Relaxed crystal structures

SrAl2H8 (C2/m), relaxed in HSE06:
{"group": "C2/m", "cell": {"a": 12.269, "b": 4.907, "c": 4.674, "beta": 110.51}, "sites": [["Sr", "2a", 0, 0, 0], ["Al", "4i", 0.3452, 0, 0.4003], ["H", "4i", 0.2061, 0, 0.3248], ["H", "4i", 0.4128, 0, 0.7716], ["H", "8j", 0.1123, 0.2299, 0.7262]]}

LiSr2PdH5 (P4/mmm), relaxed in HSE06:
{"group": "P4/mmm", "cell": {"a": 3.884, "c": 7.808}, "sites": [["Pd", "1a", 0, 0, 0], ["Li", "1b", 0, 0, 0.5], ["Sr", "2h", 0.5, 0.5, 0.2665], ["H", "2g", 0, 0, 0.2252], ["H", "2e", 0, 0.5, 0.5], ["H", "1c", 0.5, 0.5, 0]]}

LiSr2PdH5 (Pmmm), relaxed in HSE06:
{"group": "Pmmm", "cell": {"a": 3.918, "b": 3.86, "c": 7.445}, "sites": [["Pd", "1a", 0, 0, 0], ["Li", "1c", 0, 0, 0.5], ["Sr", "2t", 0.5, 0.5, 0.2484], ["H", "2q", 0, 0, 0.23], ["H", "1d", 0.5, 0, 0.5], ["H", "1g", 0, 0.5, 0.5], ["H", "1b", 0.5, 0, 0]]}

SrH2 (Pnma), relaxed in HSE06:
{"group": "Pnma", "cell": {"a": 6.345, "b": 3.846, "c": 7.287}, "sites": [["Sr", "4c", 0.2393, 0.25, 0.111], ["H", "4c", 0.3551, 0.25, 0.4278], ["H", "4c", 0.9736, 0.25, 0.6779]]}

SrLa2H8 (I4/mmm), relaxed in HSE06:
{"group": "I4/mmm", "cell": {"a": 3.877, "c": 17.701}, "sites": [["Sr", "2a", 0, 0, 0], ["La", "4e", 0, 0, 0.3302], ["H", "8g", 0, 0.5, 0.083], ["H", "4d", 0, 0.5, 0.25], ["H", "4e", 0, 0, 0.1714]]}

SrLa2H8 (Immm), relaxed in HSE06:
{"group": "Immm", "cell": {"a": 4.012, "b": 12.023, "c": 5.544}, "sites": [["Sr", "2a", 0, 0, 0], ["La", "4g", 0, 0.3219, 0], ["H", "4h", 0, 0.3179, 0.5], ["H", "4j", 0.5, 0, 0.2842], ["H", "8l", 0, 0.157, 0.273]]}
